Relaxed structures: I4/mmm SrO2(001) on Pm-3m SrTiO3(100)

5 cells of SrO2(001) on 4 of SrTiO3(100), with [2-10] along [010]; the film is strained by −1.2% and −1.2% in the plane and +0.9% along its normal. The learned potential PET-MAD placed the film on the substrate, for up to three pairs of terminations. DFT then relaxed up to 6 Å on each side of the interface, with the rest of the substrate held and the rest of the film rigid, and the same atoms of each slab alone.

The interface (120 O, 50 Sr and 20 Ti atoms), relaxed in r2SCAN+rVV10:
190
Lattice="7.804 0 0 0 7.804 0 0 0 51.84" pbc="T T F"
O 1.989 0.035 6.786
O 5.891 0.035 6.786
O 0.046 1.979 6.792
O 3.948 1.979 6.792
O 1.989 3.937 6.786
O 5.891 3.937 6.786
O 0.046 5.881 6.792
O 3.948 5.881 6.792
Ti 1.89 1.905 6.88
Ti 5.792 1.905 6.88
Ti 1.89 5.806 6.88
Ti 5.792 5.806 6.88
Sr 3.867 3.886 8.62
Sr 7.769 3.886 8.62
Sr 3.867 7.787 8.62
Sr 7.769 7.787 8.62
O 1.97 1.957 8.72
O 5.872 1.957 8.72
O 1.97 5.859 8.72
O 5.872 5.859 8.72
O 1.979 0.001 10.671
O 5.881 0.001 10.671
Ti 1.908 1.948 10.688
Ti 5.81 1.948 10.688
O 0.022 1.952 10.671
O 3.924 1.952 10.671
O 1.979 3.902 10.671
O 5.881 3.902 10.671
Ti 1.908 5.85 10.688
Ti 5.81 5.85 10.688
O 0.022 5.854 10.671
O 3.924 5.854 10.671
Sr 0 0 12.61
Sr 3.902 0 12.61
O 1.951 1.951 12.61
O 5.853 1.951 12.61
Sr 0 3.902 12.61
Sr 3.902 3.902 12.61
O 1.951 5.853 12.61
O 5.853 5.853 12.61
O 1.951 0 14.561
O 5.853 0 14.561
O 0 1.951 14.561
Ti 1.951 1.951 14.561
O 3.902 1.951 14.561
Ti 5.853 1.951 14.561
O 1.951 3.902 14.561
O 5.853 3.902 14.561
O 0 5.853 14.561
Ti 1.951 5.853 14.561
O 3.902 5.853 14.561
Ti 5.853 5.853 14.561
Sr 0 0 16.512
Sr 3.902 0 16.512
O 1.951 1.951 16.512
O 5.853 1.951 16.512
Sr 0 3.902 16.512
Sr 3.902 3.902 16.512
O 1.951 5.853 16.512
O 5.853 5.853 16.512
O 1.951 0 18.463
O 5.853 0 18.463
O 0 1.951 18.463
Ti 1.951 1.951 18.463
O 3.902 1.951 18.463
Ti 5.853 1.951 18.463
O 1.951 3.902 18.463
O 5.853 3.902 18.463
O 0 5.853 18.463
Ti 1.951 5.853 18.463
O 3.902 5.853 18.463
Ti 5.853 5.853 18.463
O 5.855 1.945 20.433
O 1.955 1.952 20.404
Sr 0.013 3.914 20.367
Sr 3.892 3.918 20.367
O 1.945 5.85 20.392
O 5.854 5.856 20.404
Sr 0.01 7.792 20.367
Sr 3.888 7.796 20.367
O 1.881 0.004 22.344
O 3.903 5.924 22.339
O 5.924 0.012 22.401
O 3.918 1.881 22.39
Ti 1.953 1.956 22.412
Ti 5.854 1.957 22.384
O 7.796 2.02 22.389
O 2.021 3.897 22.35
O 5.785 3.89 22.379
O 7.797 5.786 22.356
Ti 1.953 5.858 22.412
Ti 5.853 5.858 22.413
Sr 0.047 0.07 24.127
Sr 3.867 3.848 24.127
Sr 7.74 3.944 24.127
Sr 3.964 7.767 24.128
O 1.959 1.94 24.3
O 5.828 5.835 24.3
O 1.953 5.854 24.28
O 5.866 1.966 24.433
O 0.462 1.139 26.71
O 3.506 2.861 26.701
O 6.752 4.376 26.708
O 5.03 7.42 26.703
O 1.987 5.903 26.887
Sr 5.885 1.992 27.033
Sr 2.729 0.458 27.639
Sr 1.242 3.542 27.641
Sr 4.351 5.155 27.628
Sr 7.434 6.643 27.651
O 0.339 1.189 28.21
O 3.632 2.808 28.2
O 6.7 4.252 28.207
O 5.08 7.544 28.203
O 1.994 5.905 28.398
O 2.749 0.468 30.141
O 5.887 2 30.13
O 1.225 3.537 30.141
O 4.354 5.139 30.14
O 7.423 6.664 30.142
Sr 0.401 1.22 30.869
Sr 3.573 2.782 30.871
Sr 6.669 4.315 30.87
Sr 1.988 5.902 30.893
Sr 5.107 7.488 30.87
O 2.768 0.439 31.627
O 5.89 2 31.627
O 1.208 3.561 31.627
O 4.329 5.122 31.627
O 7.451 6.682 31.627
O 0.427 1.22 33.476
O 3.549 2.78 33.476
O 6.67 4.341 33.476
O 1.988 5.902 33.476
O 5.11 7.463 33.476
Sr 2.769 0.44 34.227
Sr 5.89 2.001 34.227
Sr 1.208 3.561 34.227
Sr 4.33 5.122 34.227
Sr 7.451 6.683 34.227
O 0.427 1.22 34.978
O 3.549 2.78 34.978
O 6.67 4.341 34.978
O 1.988 5.902 34.978
O 5.109 7.463 34.978
O 2.768 0.439 36.827
O 5.89 2 36.827
O 1.208 3.561 36.827
O 4.329 5.122 36.827
O 7.451 6.683 36.827
Sr 0.428 1.22 37.578
Sr 3.549 2.781 37.578
Sr 6.671 4.342 37.578
Sr 1.988 5.903 37.578
Sr 5.11 7.463 37.578
O 2.768 0.439 38.329
O 5.89 2 38.329
O 1.208 3.561 38.329
O 4.329 5.122 38.329
O 7.451 6.682 38.329
O 0.427 1.22 40.178
O 3.549 2.78 40.178
O 6.67 4.341 40.178
O 1.988 5.902 40.178
O 5.11 7.463 40.178
Sr 2.764 0.44 40.918
Sr 5.886 2.001 40.918
Sr 1.203 3.562 40.918
Sr 4.325 5.123 40.918
Sr 7.446 6.684 40.918
O 0.42 1.223 41.67
O 3.542 2.784 41.67
O 6.663 4.345 41.67
O 1.981 5.905 41.67
O 5.103 7.466 41.67
O 2.767 0.433 43.535
O 5.888 1.994 43.535
O 1.206 3.555 43.535
O 4.328 5.115 43.535
O 7.449 6.676 43.535
Sr 0.425 1.213 44.246
Sr 3.547 2.773 44.246
Sr 6.669 4.334 44.246
Sr 1.986 5.895 44.246
Sr 5.108 7.456 44.246
O 2.765 0.43 45.043
O 5.887 1.991 45.043
O 1.204 3.552 45.043
O 4.326 5.113 45.043
O 7.448 6.674 45.043

The strained slab of I4/mmm SrO2(001) alone (60 O and 30 Sr atoms), relaxed in r2SCAN+rVV10:
90
Lattice="7.804 0 0 0 7.804 0 0 0 32" pbc="T T F"
O 0.427 1.217 6.878
O 3.549 2.778 6.878
O 6.67 4.338 6.878
O 1.988 5.899 6.878
O 5.109 7.46 6.878
Sr 2.769 0.436 7.677
Sr 5.89 1.997 7.677
Sr 1.208 3.558 7.677
Sr 4.329 5.119 7.677
Sr 7.451 6.68 7.677
O 0.427 1.217 8.382
O 3.549 2.778 8.381
O 6.67 4.338 8.382
O 1.988 5.899 8.382
O 5.11 7.46 8.382
O 2.767 0.442 10.237
O 5.889 2.002 10.237
O 1.207 3.563 10.237
O 4.328 5.124 10.237
O 7.45 6.685 10.237
Sr 0.427 1.221 10.976
Sr 3.549 2.782 10.976
Sr 6.67 4.343 10.975
Sr 1.988 5.904 10.976
Sr 5.11 7.464 10.976
O 2.77 0.44 11.725
O 5.891 2.001 11.725
O 1.209 3.562 11.725
O 4.331 5.123 11.725
O 7.452 6.684 11.725
O 0.429 1.221 13.574
O 3.55 2.782 13.574
O 6.672 4.343 13.574
O 1.99 5.903 13.574
O 5.111 7.464 13.574
Sr 2.77 0.441 14.325
Sr 5.892 2.002 14.325
Sr 1.21 3.563 14.325
Sr 4.331 5.123 14.325
Sr 7.453 6.684 14.325
O 0.429 1.221 15.076
O 3.55 2.782 15.076
O 6.672 4.342 15.076
O 1.989 5.903 15.076
O 5.111 7.464 15.076
O 2.77 0.44 16.925
O 5.892 2.001 16.925
O 1.209 3.562 16.925
O 4.331 5.123 16.925
O 7.452 6.684 16.925
Sr 0.429 1.221 17.676
Sr 3.551 2.782 17.676
Sr 6.672 4.343 17.676
Sr 1.99 5.904 17.676
Sr 5.112 7.465 17.676
O 2.77 0.44 18.427
O 5.891 2.001 18.427
O 1.209 3.562 18.427
O 4.331 5.123 18.427
O 7.452 6.684 18.427
O 0.429 1.221 20.276
O 3.55 2.782 20.276
O 6.672 4.343 20.276
O 1.99 5.903 20.276
O 5.111 7.464 20.276
Sr 2.765 0.442 21.016
Sr 5.887 2.002 21.016
Sr 1.205 3.563 21.016
Sr 4.326 5.124 21.016
Sr 7.448 6.685 21.016
O 0.422 1.224 21.769
O 3.543 2.785 21.769
O 6.665 4.346 21.769
O 1.983 5.907 21.769
O 5.104 7.467 21.769
O 2.768 0.434 23.633
O 5.89 1.995 23.633
O 1.208 3.556 23.633
O 4.329 5.117 23.633
O 7.451 6.677 23.633
Sr 0.427 1.214 24.344
Sr 3.549 2.775 24.344
Sr 6.67 4.335 24.344
Sr 1.988 5.896 24.344
Sr 5.109 7.457 24.344
O 2.767 0.432 25.141
O 5.888 1.992 25.141
O 1.206 3.553 25.141
O 4.328 5.114 25.141
O 7.449 6.675 25.141
